Relaxed structures from a DFT study of the reaction Cl* + H* → HCl(g) (recombinative desorption) at facing atoms of two dimer rows (Si-Cl and Ge-H) on otherwise clean Si(001)-2×1

They can include metastable forms and reference structures, such as a clean host or a free molecule. Learned potentials proposed many of the starting structures, and made any amorphous part.

A slab (ClGeH33Si111), relaxed in r2SCAN+rVV10 with the first 64 atoms held:
146
Lattice="15.3748 0 0 0 15.3748 0 0 0 22.5" pbc="T T F"
H 1.922 0.789 6
H 5.766 0.789 6
H 9.609 0.789 6
H 13.453 0.789 6
H 1.922 3.055 6
H 5.766 3.055 6
H 9.609 3.055 6
H 13.453 3.055 6
H 1.922 4.633 6
H 5.766 4.633 6
H 9.609 4.633 6
H 13.453 4.633 6
H 1.922 6.899 6
H 5.766 6.899 6
H 9.609 6.899 6
H 13.453 6.899 6
H 1.922 8.476 6
H 5.766 8.476 6
H 9.609 8.476 6
H 13.453 8.476 6
H 1.922 10.742 6
H 5.766 10.742 6
H 9.609 10.742 6
H 13.453 10.742 6
H 1.922 12.32 6
H 5.766 12.32 6
H 9.609 12.32 6
H 13.453 12.32 6
H 1.922 14.586 6
H 5.766 14.586 6
H 9.609 14.586 6
H 13.453 14.586 6
Si 1.922 1.922 6.968
Si 5.766 1.922 6.968
Si 9.609 1.922 6.968
Si 13.453 1.922 6.968
Si 1.922 5.766 6.968
Si 5.766 5.766 6.968
Si 9.609 5.766 6.968
Si 13.453 5.766 6.968
Si 1.922 9.609 6.968
Si 5.766 9.609 6.968
Si 9.609 9.609 6.968
Si 13.453 9.609 6.968
Si 1.922 13.453 6.968
Si 5.766 13.453 6.968
Si 9.609 13.453 6.968
Si 13.453 13.453 6.968
Si 0 1.922 8.327
Si 3.844 1.922 8.327
Si 7.687 1.922 8.327
Si 11.531 1.922 8.327
Si 0 5.766 8.327
Si 3.844 5.766 8.327
Si 7.687 5.766 8.327
Si 11.531 5.766 8.327
Si 0 9.609 8.327
Si 3.844 9.609 8.327
Si 7.687 9.609 8.327
Si 11.531 9.609 8.327
Si 0 13.453 8.327
Si 3.844 13.453 8.327
Si 7.687 13.453 8.327
Si 11.531 13.453 8.327
Si 3.858 0 9.679
Si 7.617 0 9.679
Si 11.551 0 9.691
Si 15.317 0 9.679
Si 3.888 3.842 9.68
Si 7.663 3.848 9.692
Si 11.597 3.846 9.688
Si 15.369 3.841 9.683
Si 3.847 7.687 9.684
Si 7.614 7.688 9.68
Si 11.566 7.687 9.681
Si 15.325 7.687 9.681
Si 3.888 11.533 9.679
Si 7.664 11.527 9.692
Si 11.597 11.528 9.688
Si 15.369 11.534 9.682
Si 1.896 0 10.937
Si 9.571 0 10.936
Si 9.586 7.687 10.914
Si 9.64 3.847 10.954
Si 1.946 3.856 10.962
Si 1.891 7.687 10.96
Si 1.946 11.519 10.962
Si 9.641 11.527 10.955
Si 5.733 0 11.135
Si 13.433 0 11.143
Si 5.774 3.839 11.129
Si 13.493 3.835 11.134
Si 5.727 7.687 11.137
Si 13.441 7.687 11.139
Si 5.774 11.536 11.129
Si 13.493 11.54 11.134
Si 1.921 1.916 12.262
Si 9.603 1.92 12.278
Si 1.936 5.769 12.291
Si 9.616 5.798 12.273
Si 1.936 9.606 12.29
Si 9.616 9.576 12.274
Si 1.921 13.458 12.262
Si 9.604 13.455 12.278
Si 5.744 1.921 12.541
Si 5.686 5.756 12.531
Si 13.515 5.754 12.532
Si 5.686 9.619 12.531
Si 13.515 9.62 12.533
Si 5.744 13.454 12.541
Si 13.48 1.918 12.554
Si 13.481 13.456 12.553
Si 7.727 5.781 13.737
Si 7.727 9.593 13.737
Si 0.129 1.817 13.813
Si 7.767 1.802 13.803
Si 3.729 2.028 13.803
Si 11.44 2.01 13.793
Si 11.487 5.641 13.77
Si 3.695 5.712 13.824
Si 0.13 5.895 13.832
Si 0.13 9.478 13.832
Si 3.694 9.664 13.823
Si 11.488 9.737 13.772
Si 3.729 13.347 13.804
Si 11.441 13.368 13.793
Si 0.129 13.557 13.813
Si 7.768 13.572 13.802
Si 2.86 0 14.538
Si 10.524 0.001 14.543
Si 8.686 3.808 14.528
Si 1.01 3.859 14.526
Si 1.01 11.514 14.526
Si 8.687 11.566 14.528
Si 10.773 7.689 14.555
Si 8.419 7.687 14.925
Ge 3.09 7.688 15.053
Si 10.912 3.84 15.226
Si 3.228 3.852 15.23
Si 3.228 11.523 15.231
Si 10.912 11.538 15.226
Si 0.64 -0.001 15.271
Si 8.294 0 15.27
Si 0.604 7.687 15.336
H 3.769 7.689 16.435
Cl 7.925 7.687 16.933

A slab (ClGeH33Si111), relaxed in r2SCAN+rVV10 with the first 64 atoms held:
146
Lattice="15.3748 0 0 0 15.3748 0 0 0 22.5" pbc="T T F"
H 1.922 0.789 6
H 5.766 0.789 6
H 9.609 0.789 6
H 13.453 0.789 6
H 1.922 3.055 6
H 5.766 3.055 6
H 9.609 3.055 6
H 13.453 3.055 6
H 1.922 4.633 6
H 5.766 4.633 6
H 9.609 4.633 6
H 13.453 4.633 6
H 1.922 6.899 6
H 5.766 6.899 6
H 9.609 6.899 6
H 13.453 6.899 6
H 1.922 8.476 6
H 5.766 8.476 6
H 9.609 8.476 6
H 13.453 8.476 6
H 1.922 10.742 6
H 5.766 10.742 6
H 9.609 10.742 6
H 13.453 10.742 6
H 1.922 12.32 6
H 5.766 12.32 6
H 9.609 12.32 6
H 13.453 12.32 6
H 1.922 14.586 6
H 5.766 14.586 6
H 9.609 14.586 6
H 13.453 14.586 6
Si 1.922 1.922 6.968
Si 5.766 1.922 6.968
Si 9.609 1.922 6.968
Si 13.453 1.922 6.968
Si 1.922 5.766 6.968
Si 5.766 5.766 6.968
Si 9.609 5.766 6.968
Si 13.453 5.766 6.968
Si 1.922 9.609 6.968
Si 5.766 9.609 6.968
Si 9.609 9.609 6.968
Si 13.453 9.609 6.968
Si 1.922 13.453 6.968
Si 5.766 13.453 6.968
Si 9.609 13.453 6.968
Si 13.453 13.453 6.968
Si 0 1.922 8.327
Si 3.844 1.922 8.327
Si 7.687 1.922 8.327
Si 11.531 1.922 8.327
Si 0 5.766 8.327
Si 3.844 5.766 8.327
Si 7.687 5.766 8.327
Si 11.531 5.766 8.327
Si 0 9.609 8.327
Si 3.844 9.609 8.327
Si 7.687 9.609 8.327
Si 11.531 9.609 8.327
Si 0 13.453 8.327
Si 3.844 13.453 8.327
Si 7.687 13.453 8.327
Si 11.531 13.453 8.327
Si 3.914 0 9.68
Si 7.674 0 9.679
Si 11.59 0 9.68
Si 15.355 0 9.691
Si 3.866 3.848 9.693
Si 7.64 3.842 9.679
Si 11.538 3.841 9.682
Si 15.307 3.846 9.688
Si 3.916 7.687 9.679
Si 7.682 7.687 9.684
Si 11.585 7.687 9.678
Si 15.342 7.687 9.683
Si 3.865 11.527 9.692
Si 7.64 11.533 9.679
Si 11.538 11.534 9.682
Si 15.307 11.529 9.688
Si 1.961 0 10.936
Si 9.636 0 10.938
Si 1.948 7.688 10.918
Si 1.888 3.846 10.955
Si 9.585 3.853 10.956
Si 9.643 7.687 10.951
Si 1.888 11.528 10.954
Si 9.584 11.522 10.956
Si 5.799 0 11.137
Si 13.474 0 11.143
Si 5.755 3.839 11.132
Si 13.412 3.838 11.136
Si 5.801 7.687 11.136
Si 13.466 7.688 11.14
Si 5.754 11.536 11.132
Si 13.412 11.537 11.136
Si 1.928 1.92 12.279
Si 9.61 1.918 12.263
Si 1.924 5.793 12.272
Si 9.603 5.769 12.279
Si 1.924 9.582 12.272
Si 9.602 9.606 12.279
Si 1.927 13.455 12.279
Si 9.61 13.457 12.262
Si 5.787 1.92 12.544
Si 5.841 5.758 12.532
Si 13.394 5.758 12.538
Si 5.84 9.617 12.532
Si 13.394 9.617 12.537
Si 5.787 13.455 12.544
Si 13.427 1.92 12.553
Si 13.427 13.455 12.554
Si 3.801 5.766 13.74
Si 3.801 9.61 13.74
Si 3.764 1.794 13.805
Si 11.403 1.821 13.813
Si 0.091 2.01 13.795
Si 7.803 2.033 13.806
Si 0.051 5.636 13.773
Si 7.843 5.723 13.812
Si 11.397 5.899 13.834
Si 11.397 9.477 13.834
Si 7.842 9.65 13.812
Si 0.051 9.737 13.772
Si 7.803 13.34 13.806
Si 0.092 13.363 13.795
Si 3.763 13.582 13.805
Si 11.403 13.555 13.812
Si 1.004 -0.001 14.546
Si 8.67 -0.001 14.54
Si 2.847 3.793 14.531
Si 10.519 3.862 14.529
Si 10.519 11.513 14.528
Si 2.847 11.582 14.531
Si 0.756 7.686 14.562
Ge 3.145 7.687 15.01
Si 8.458 7.687 14.978
Si 0.621 3.836 15.236
Si 8.301 3.865 15.235
Si 0.621 11.537 15.236
Si 8.301 11.509 15.234
Si 3.234 0 15.28
Si 10.892 0 15.266
Si 10.884 7.689 15.326
H 3.51 7.688 16.493
Cl 7.472 7.685 16.827

A slab (GeH32Si111), relaxed in r2SCAN+rVV10 with the first 64 atoms held:
144
Lattice="15.3748 0 0 0 15.3748 0 0 0 22.5" pbc="T T F"
H 1.922 0.789 6
H 5.766 0.789 6
H 9.609 0.789 6
H 13.453 0.789 6
H 1.922 3.055 6
H 5.766 3.055 6
H 9.609 3.055 6
H 13.453 3.055 6
H 1.922 4.633 6
H 5.766 4.633 6
H 9.609 4.633 6
H 13.453 4.633 6
H 1.922 6.899 6
H 5.766 6.899 6
H 9.609 6.899 6
H 13.453 6.899 6
H 1.922 8.476 6
H 5.766 8.476 6
H 9.609 8.476 6
H 13.453 8.476 6
H 1.922 10.742 6
H 5.766 10.742 6
H 9.609 10.742 6
H 13.453 10.742 6
H 1.922 12.32 6
H 5.766 12.32 6
H 9.609 12.32 6
H 13.453 12.32 6
H 1.922 14.586 6
H 5.766 14.586 6
H 9.609 14.586 6
H 13.453 14.586 6
Si 1.922 1.922 6.968
Si 5.766 1.922 6.968
Si 9.609 1.922 6.968
Si 13.453 1.922 6.968
Si 1.922 5.766 6.968
Si 5.766 5.766 6.968
Si 9.609 5.766 6.968
Si 13.453 5.766 6.968
Si 1.922 9.609 6.968
Si 5.766 9.609 6.968
Si 9.609 9.609 6.968
Si 13.453 9.609 6.968
Si 1.922 13.453 6.968
Si 5.766 13.453 6.968
Si 9.609 13.453 6.968
Si 13.453 13.453 6.968
Si 0 1.922 8.327
Si 3.844 1.922 8.327
Si 7.687 1.922 8.327
Si 11.531 1.922 8.327
Si 0 5.766 8.327
Si 3.844 5.766 8.327
Si 7.687 5.766 8.327
Si 11.531 5.766 8.327
Si 0 9.609 8.327
Si 3.844 9.609 8.327
Si 7.687 9.609 8.327
Si 11.531 9.609 8.327
Si 0 13.453 8.327
Si 3.844 13.453 8.327
Si 7.687 13.453 8.327
Si 11.531 13.453 8.327
Si 3.91 0 9.681
Si 7.673 0 9.685
Si 11.597 0 9.681
Si 15.36 0 9.685
Si 3.857 3.845 9.689
Si 7.623 3.843 9.68
Si 11.546 3.843 9.684
Si 15.313 3.845 9.684
Si 3.91 7.687 9.681
Si 7.671 7.687 9.685
Si 11.594 7.687 9.679
Si 15.359 7.688 9.684
Si 3.857 11.53 9.689
Si 7.622 11.532 9.68
Si 11.546 11.531 9.684
Si 15.312 11.53 9.684
Si 1.956 0.002 10.938
Si 9.643 -0.001 10.94
Si 9.576 3.842 10.939
Si 1.955 7.689 10.937
Si 9.641 7.686 10.939
Si 9.576 11.53 10.939
Si 1.889 3.854 10.952
Si 1.888 11.524 10.952
Si 5.796 0 11.141
Si 13.483 0 11.141
Si 5.739 3.842 11.139
Si 13.423 3.841 11.138
Si 5.795 7.687 11.143
Si 13.479 7.688 11.137
Si 5.738 11.532 11.139
Si 13.423 11.533 11.139
Si 1.924 1.923 12.269
Si 9.61 1.921 12.268
Si 1.928 5.781 12.281
Si 9.609 5.764 12.265
Si 1.928 9.597 12.281
Si 9.608 9.608 12.265
Si 1.924 13.455 12.269
Si 9.609 13.452 12.266
Si 5.767 1.922 12.55
Si 13.453 1.921 12.549
Si 5.766 5.762 12.548
Si 13.447 5.765 12.542
Si 5.766 9.613 12.546
Si 13.447 9.61 12.542
Si 5.766 13.453 12.55
Si 13.453 13.453 12.55
Si 3.741 1.812 13.805
Si 11.426 1.815 13.802
Si 0.106 2.026 13.801
Si 7.794 2.029 13.804
Si 0.093 5.666 13.801
Si 7.794 5.657 13.801
Si 3.749 5.869 13.811
Si 11.424 5.873 13.8
Si 3.749 9.505 13.811
Si 11.423 9.504 13.8
Si 0.093 9.704 13.8
Si 7.793 9.716 13.801
Si 0.106 13.344 13.803
Si 7.794 13.346 13.801
Si 3.74 13.564 13.805
Si 11.425 13.561 13.802
Si 8.681 0 14.535
Si 2.856 3.844 14.521
Si 10.541 3.844 14.536
Si 8.68 7.687 14.534
Si 2.858 11.531 14.522
Si 10.537 11.533 14.533
Si 0.991 15.372 14.539
Si 0.961 7.685 14.561
Si 3.215 0 15.265
Si 10.904 0.001 15.262
Si 0.632 3.847 15.251
Si 8.317 3.844 15.262
Si 10.906 7.689 15.26
Si 0.635 11.523 15.252
Si 8.314 11.531 15.261
Ge 3.259 7.687 15.408

A slab (GeH32Si111), relaxed in r2SCAN+rVV10 with the first 64 atoms held:
144
Lattice="15.3748 0 0 0 15.3748 0 0 0 22.5" pbc="T T F"
H 1.922 0.789 6
H 5.766 0.789 6
H 9.609 0.789 6
H 13.453 0.789 6
H 1.922 3.055 6
H 5.766 3.055 6
H 9.609 3.055 6
H 13.453 3.055 6
H 1.922 4.633 6
H 5.766 4.633 6
H 9.609 4.633 6
H 13.453 4.633 6
H 1.922 6.899 6
H 5.766 6.899 6
H 9.609 6.899 6
H 13.453 6.899 6
H 1.922 8.476 6
H 5.766 8.476 6
H 9.609 8.476 6
H 13.453 8.476 6
H 1.922 10.742 6
H 5.766 10.742 6
H 9.609 10.742 6
H 13.453 10.742 6
H 1.922 12.32 6
H 5.766 12.32 6
H 9.609 12.32 6
H 13.453 12.32 6
H 1.922 14.586 6
H 5.766 14.586 6
H 9.609 14.586 6
H 13.453 14.586 6
Si 1.922 1.922 6.968
Si 5.766 1.922 6.968
Si 9.609 1.922 6.968
Si 13.453 1.922 6.968
Si 1.922 5.766 6.968
Si 5.766 5.766 6.968
Si 9.609 5.766 6.968
Si 13.453 5.766 6.968
Si 1.922 9.609 6.968
Si 5.766 9.609 6.968
Si 9.609 9.609 6.968
Si 13.453 9.609 6.968
Si 1.922 13.453 6.968
Si 5.766 13.453 6.968
Si 9.609 13.453 6.968
Si 13.453 13.453 6.968
Si 0 1.922 8.327
Si 3.844 1.922 8.327
Si 7.687 1.922 8.327
Si 11.531 1.922 8.327
Si 0 5.766 8.327
Si 3.844 5.766 8.327
Si 7.687 5.766 8.327
Si 11.531 5.766 8.327
Si 0 9.609 8.327
Si 3.844 9.609 8.327
Si 7.687 9.609 8.327
Si 11.531 9.609 8.327
Si 0 13.453 8.327
Si 3.844 13.453 8.327
Si 7.687 13.453 8.327
Si 11.531 13.453 8.327
Si 3.86 0 9.685
Si 7.623 0 9.681
Si 11.547 0 9.685
Si 15.309 0 9.681
Si 3.907 3.844 9.683
Si 7.673 3.843 9.684
Si 11.596 3.843 9.681
Si 15.359 3.844 9.685
Si 3.859 7.687 9.686
Si 7.621 7.687 9.683
Si 11.547 7.687 9.686
Si 15.311 7.687 9.684
Si 3.907 11.531 9.683
Si 7.673 11.532 9.684
Si 11.596 11.531 9.681
Si 15.358 11.531 9.686
Si 1.889 0.001 10.938
Si 1.952 3.847 10.943
Si 9.643 3.843 10.939
Si 1.891 7.688 10.945
Si 9.576 7.686 10.94
Si 1.953 11.532 10.943
Si 9.643 11.53 10.94
Si 9.577 15.372 10.94
Si 5.737 0 11.14
Si 13.424 -0.001 11.142
Si 5.796 3.842 11.139
Si 13.481 3.843 11.14
Si 5.735 7.687 11.144
Si 13.424 7.687 11.143
Si 5.796 11.533 11.139
Si 13.481 11.532 11.141
Si 1.921 1.922 12.265
Si 9.61 1.92 12.265
Si 1.919 5.768 12.275
Si 9.609 5.764 12.268
Si 1.919 9.61 12.273
Si 9.609 9.608 12.266
Si 1.921 13.456 12.267
Si 9.609 13.451 12.268
Si 5.767 1.921 12.548
Si 13.453 1.921 12.55
Si 5.768 5.761 12.55
Si 13.453 5.763 12.549
Si 5.769 9.614 12.549
Si 13.452 9.612 12.55
Si 5.767 13.454 12.548
Si 13.452 13.453 12.55
Si 0.106 1.814 13.802
Si 7.795 1.816 13.8
Si 3.738 2.023 13.798
Si 11.425 2.029 13.801
Si 3.741 5.625 13.795
Si 11.426 5.658 13.803
Si 0.099 5.876 13.81
Si 7.794 5.873 13.805
Si 0.1 9.497 13.809
Si 7.795 9.504 13.802
Si 3.74 9.748 13.792
Si 11.424 9.717 13.802
Si 11.425 13.345 13.804
Si 3.74 13.351 13.8
Si 0.106 13.558 13.802
Si 7.793 13.562 13.804
Si 2.85 -0.001 14.532
Si 10.536 0 14.533
Si 0.989 3.845 14.534
Si 8.682 3.845 14.535
Si 10.536 7.688 14.533
Si 0.993 11.528 14.532
Si 8.678 11.533 14.537
Ge 2.872 7.687 14.617
Si 0.628 -0.001 15.262
Si 8.314 0.003 15.262
Si 3.213 3.828 15.259
Si 10.906 3.843 15.262
Si 0.564 7.687 15.298
Si 8.313 7.689 15.264
Si 3.217 11.544 15.259
Si 10.902 11.531 15.263

A slab (ClGeH35Si111), relaxed in r2SCAN+rVV10 with the first 64 atoms held:
148
Lattice="15.3748 0 0 0 15.3748 0 0 0 22.5" pbc="T T F"
H 1.922 0.789 6
H 5.766 0.789 6
H 9.609 0.789 6
H 13.453 0.789 6
H 1.922 3.055 6
H 5.766 3.055 6
H 9.609 3.055 6
H 13.453 3.055 6
H 1.922 4.633 6
H 5.766 4.633 6
H 9.609 4.633 6
H 13.453 4.633 6
H 1.922 6.899 6
H 5.766 6.899 6
H 9.609 6.899 6
H 13.453 6.899 6
H 1.922 8.476 6
H 5.766 8.476 6
H 9.609 8.476 6
H 13.453 8.476 6
H 1.922 10.742 6
H 5.766 10.742 6
H 9.609 10.742 6
H 13.453 10.742 6
H 1.922 12.32 6
H 5.766 12.32 6
H 9.609 12.32 6
H 13.453 12.32 6
H 1.922 14.586 6
H 5.766 14.586 6
H 9.609 14.586 6
H 13.453 14.586 6
Si 1.922 1.922 6.968
Si 5.766 1.922 6.968
Si 9.609 1.922 6.968
Si 13.453 1.922 6.968
Si 1.922 5.766 6.968
Si 5.766 5.766 6.968
Si 9.609 5.766 6.968
Si 13.453 5.766 6.968
Si 1.922 9.609 6.968
Si 5.766 9.609 6.968
Si 9.609 9.609 6.968
Si 13.453 9.609 6.968
Si 1.922 13.453 6.968
Si 5.766 13.453 6.968
Si 9.609 13.453 6.968
Si 13.453 13.453 6.968
Si 0 1.922 8.327
Si 3.844 1.922 8.327
Si 7.687 1.922 8.327
Si 11.531 1.922 8.327
Si 0 5.766 8.327
Si 3.844 5.766 8.327
Si 7.687 5.766 8.327
Si 11.531 5.766 8.327
Si 0 9.609 8.327
Si 3.844 9.609 8.327
Si 7.687 9.609 8.327
Si 11.531 9.609 8.327
Si 0 13.453 8.327
Si 3.844 13.453 8.327
Si 7.687 13.453 8.327
Si 11.531 13.453 8.327
Si 3.907 0 9.681
Si 7.672 0 9.688
Si 11.596 0 9.683
Si 15.359 0 9.689
Si 3.859 3.842 9.686
Si 7.634 3.843 9.685
Si 11.55 3.842 9.687
Si 15.322 3.842 9.685
Si 3.898 7.687 9.677
Si 7.659 7.687 9.678
Si 11.59 7.687 9.677
Si 15.348 7.687 9.679
Si 3.859 11.533 9.686
Si 7.634 11.532 9.685
Si 11.55 11.533 9.687
Si 15.321 11.533 9.685
Si 1.956 0 10.942
Si 9.643 0 10.944
Si 1.941 7.688 10.929
Si 9.629 7.688 10.923
Si 1.898 3.847 10.958
Si 9.588 3.849 10.956
Si 1.898 11.527 10.958
Si 9.587 11.526 10.956
Si 5.791 0 11.143
Si 13.479 0 11.147
Si 5.741 3.836 11.133
Si 13.431 3.837 11.136
Si 5.779 7.688 11.134
Si 13.471 7.688 11.137
Si 5.74 11.539 11.133
Si 13.43 11.538 11.136
Si 1.922 1.917 12.279
Si 9.606 1.92 12.277
Si 1.89 5.779 12.262
Si 9.581 5.782 12.259
Si 1.89 9.596 12.263
Si 9.581 9.593 12.259
Si 1.922 13.457 12.278
Si 9.606 13.455 12.277
Si 5.777 5.757 12.531
Si 13.473 5.757 12.536
Si 5.776 9.618 12.531
Si 13.472 9.618 12.536
Si 5.758 1.92 12.552
Si 13.448 1.92 12.558
Si 5.757 13.455 12.553
Si 13.448 13.454 12.558
Si 3.737 1.797 13.821
Si 11.42 1.806 13.819
Si 0.102 2.019 13.812
Si 7.784 2.022 13.807
Si 0.118 5.707 13.798
Si 7.8 5.702 13.785
Si 3.737 5.786 13.751
Si 11.429 5.804 13.753
Si 3.737 9.59 13.751
Si 11.428 9.571 13.754
Si 0.118 9.667 13.799
Si 7.799 9.672 13.785
Si 0.102 13.356 13.811
Si 7.784 13.353 13.806
Si 3.736 13.579 13.822
Si 11.419 13.568 13.82
Si 2.808 3.801 14.534
Si 10.49 3.815 14.535
Si 2.806 11.574 14.535
Si 10.489 11.56 14.537
Si 1 0 14.552
Si 8.667 0 14.554
Si 8.335 7.687 14.941
Si 0.614 7.687 14.982
Ge 3.054 7.688 15.05
Si 10.746 7.688 14.999
Si 0.597 3.858 15.234
Si 8.277 3.862 15.23
Si 0.595 11.517 15.234
Si 8.275 11.513 15.229
Si 3.226 0.001 15.294
Si 10.894 0 15.278
H 0.101 7.687 16.383
H 11.274 7.688 16.393
H 3.654 7.688 16.46
Cl 7.575 7.687 16.878

A slab (ClGeH33Si111), relaxed in r2SCAN+rVV10 with the first 64 atoms held:
146
Lattice="15.3748 0 0 0 15.3748 0 0 0 22.5" pbc="T T F"
H 1.922 0.789 6
H 5.766 0.789 6
H 9.609 0.789 6
H 13.453 0.789 6
H 1.922 3.055 6
H 5.766 3.055 6
H 9.609 3.055 6
H 13.453 3.055 6
H 1.922 4.633 6
H 5.766 4.633 6
H 9.609 4.633 6
H 13.453 4.633 6
H 1.922 6.899 6
H 5.766 6.899 6
H 9.609 6.899 6
H 13.453 6.899 6
H 1.922 8.476 6
H 5.766 8.476 6
H 9.609 8.476 6
H 13.453 8.476 6
H 1.922 10.742 6
H 5.766 10.742 6
H 9.609 10.742 6
H 13.453 10.742 6
H 1.922 12.32 6
H 5.766 12.32 6
H 9.609 12.32 6
H 13.453 12.32 6
H 1.922 14.586 6
H 5.766 14.586 6
H 9.609 14.586 6
H 13.453 14.586 6
Si 1.922 1.922 6.968
Si 5.766 1.922 6.968
Si 9.609 1.922 6.968
Si 13.453 1.922 6.968
Si 1.922 5.766 6.968
Si 5.766 5.766 6.968
Si 9.609 5.766 6.968
Si 13.453 5.766 6.968
Si 1.922 9.609 6.968
Si 5.766 9.609 6.968
Si 9.609 9.609 6.968
Si 13.453 9.609 6.968
Si 1.922 13.453 6.968
Si 5.766 13.453 6.968
Si 9.609 13.453 6.968
Si 13.453 13.453 6.968
Si 0 1.922 8.327
Si 3.844 1.922 8.327
Si 7.687 1.922 8.327
Si 11.531 1.922 8.327
Si 0 5.766 8.327
Si 3.844 5.766 8.327
Si 7.687 5.766 8.327
Si 11.531 5.766 8.327
Si 0 9.609 8.327
Si 3.844 9.609 8.327
Si 7.687 9.609 8.327
Si 11.531 9.609 8.327
Si 0 13.453 8.327
Si 3.844 13.453 8.327
Si 7.687 13.453 8.327
Si 11.531 13.453 8.327
Si 3.908 0 9.681
Si 7.67 0 9.687
Si 11.594 0 9.681
Si 15.359 0 9.687
Si 3.859 3.842 9.686
Si 7.633 3.843 9.684
Si 11.547 3.842 9.686
Si 15.324 3.842 9.686
Si 3.897 7.687 9.681
Si 7.662 7.687 9.682
Si 11.588 7.687 9.678
Si 15.351 7.687 9.68
Si 3.859 11.533 9.686
Si 7.633 11.532 9.683
Si 11.547 11.532 9.686
Si 15.324 11.532 9.686
Si 1.956 0 10.939
Si 9.641 0 10.939
Si 1.939 7.687 10.939
Si 9.632 7.687 10.933
Si 1.9 3.846 10.961
Si 9.585 3.848 10.956
Si 1.9 11.529 10.962
Si 9.585 11.528 10.954
Si 5.791 0 11.144
Si 13.478 0 11.142
Si 5.741 3.833 11.131
Si 13.43 3.834 11.132
Si 5.781 7.688 11.137
Si 13.472 7.688 11.134
Si 5.741 11.542 11.13
Si 13.43 11.541 11.132
Si 1.922 1.915 12.277
Si 9.606 1.917 12.274
Si 1.896 5.778 12.273
Si 9.577 5.78 12.27
Si 1.896 9.596 12.273
Si 9.576 9.595 12.269
Si 1.921 13.46 12.276
Si 9.606 13.458 12.272
Si 5.778 5.751 12.529
Si 13.472 5.756 12.528
Si 5.778 9.624 12.529
Si 13.472 9.619 12.528
Si 5.758 1.919 12.555
Si 13.446 1.92 12.552
Si 5.759 13.456 12.555
Si 13.447 13.456 12.552
Si 3.734 1.791 13.82
Si 11.42 1.804 13.813
Si 0.099 2.016 13.805
Si 7.787 2.023 13.807
Si 0.108 5.693 13.797
Si 7.793 5.693 13.791
Si 3.746 5.778 13.755
Si 11.441 5.798 13.76
Si 3.746 9.597 13.756
Si 11.44 9.578 13.76
Si 0.107 9.681 13.798
Si 7.793 9.682 13.791
Si 0.099 13.359 13.804
Si 7.788 13.352 13.807
Si 3.734 13.583 13.82
Si 11.42 13.572 13.813
Si 0.99 0 14.55
Si 8.68 0 14.546
Si 2.809 3.795 14.532
Si 10.494 3.814 14.536
Si 2.809 11.579 14.532
Si 10.493 11.562 14.537
Si 0.633 7.687 14.912
Si 8.314 7.688 14.935
Si 10.719 7.688 14.939
Ge 3.06 7.687 15.045
Si 0.597 3.848 15.23
Si 8.28 3.858 15.238
Si 0.597 11.527 15.231
Si 8.28 11.517 15.239
Si 3.214 0 15.296
Si 10.904 0 15.279
H 3.64 7.687 16.463
Cl 7.555 7.688 16.871
